Relaxed structures: P63/mmc Hf(10-11) on P63/mmc Zr(10-11)

2 cells of Hf(10-11) on 2 of Zr(10-11), with [11-2-3] along [2-1-1-3]; the film is strained by +2.2% and +1.7% in the plane and −1.3% along its normal. The learned potential PET-MAD placed the film on the substrate, for up to three pairs of terminations. DFT then relaxed up to 6 Å on each side of the interface, with the rest of the substrate held and the rest of the film rigid, and the same atoms of each slab alone.

The interface (Hf20Zr20), relaxed in r2SCAN+rVV10:
40
Lattice="1.6182 5.8546 0 -6.4726 0 0 0 0 35.84" pbc="T T F"
Zr -3.243 1.281 6.944
Zr -0.006 1.281 6.944
Zr -3.246 4.511 7.332
Zr -0.01 4.511 7.332
Zr -4.847 2.523 9.214
Zr -1.61 2.523 9.214
Zr -4.856 5.689 9.706
Zr -1.62 5.689 9.706
Zr -3.236 3.852 11.737
Zr 0 3.852 11.737
Zr -4.854 1.148 12.147
Zr -1.618 1.148 12.147
Zr -4.852 5.176 14.177
Zr -1.615 5.176 14.177
Zr -3.231 2.475 14.596
Zr 0.005 2.475 14.596
Zr -4.847 0.655 16.641
Zr -1.611 0.655 16.641
Zr -4.844 3.802 17.064
Zr -1.608 3.802 17.065
Hf -3.225 1.989 19.067
Hf 0.011 1.989 19.067
Hf -3.223 5.16 19.477
Hf 0.014 5.16 19.477
Hf -4.839 3.348 21.435
Hf -1.603 3.349 21.435
Hf -3.219 0.661 21.861
Hf 0.017 0.661 21.861
Hf -3.218 4.697 23.824
Hf 0.018 4.697 23.824
Hf -4.836 2.008 24.244
Hf -1.6 2.008 24.244
Hf -3.215 0.178 26.205
Hf 0.021 0.178 26.205
Hf -3.22 3.37 26.698
Hf 0.016 3.37 26.698
Hf -4.832 1.426 28.516
Hf -1.595 1.426 28.516
Hf -4.837 4.665 28.909
Hf -1.601 4.665 28.909

The strained slab of P63/mmc Hf(10-11) alone (Hf20), relaxed in r2SCAN+rVV10:
20
Lattice="1.6182 5.8546 0 -6.4726 0 0 0 0 23.04" pbc="T T F"
Hf -3.215 1.945 6.639
Hf 0.021 1.945 6.639
Hf 0.019 5.186 7.05
Hf -3.217 5.186 7.05
Hf -4.834 3.267 8.899
Hf -1.598 3.267 8.899
Hf -3.219 0.612 9.342
Hf 0.017 0.612 9.341
Hf -3.218 4.678 11.306
Hf 0.018 4.678 11.306
Hf -4.836 1.989 11.726
Hf -1.6 1.989 11.726
Hf -3.215 0.159 13.687
Hf 0.021 0.159 13.687
Hf -3.22 3.351 14.18
Hf 0.016 3.351 14.18
Hf -4.832 1.407 15.998
Hf -1.595 1.407 15.998
Hf -4.837 4.646 16.391
Hf -1.601 4.646 16.391
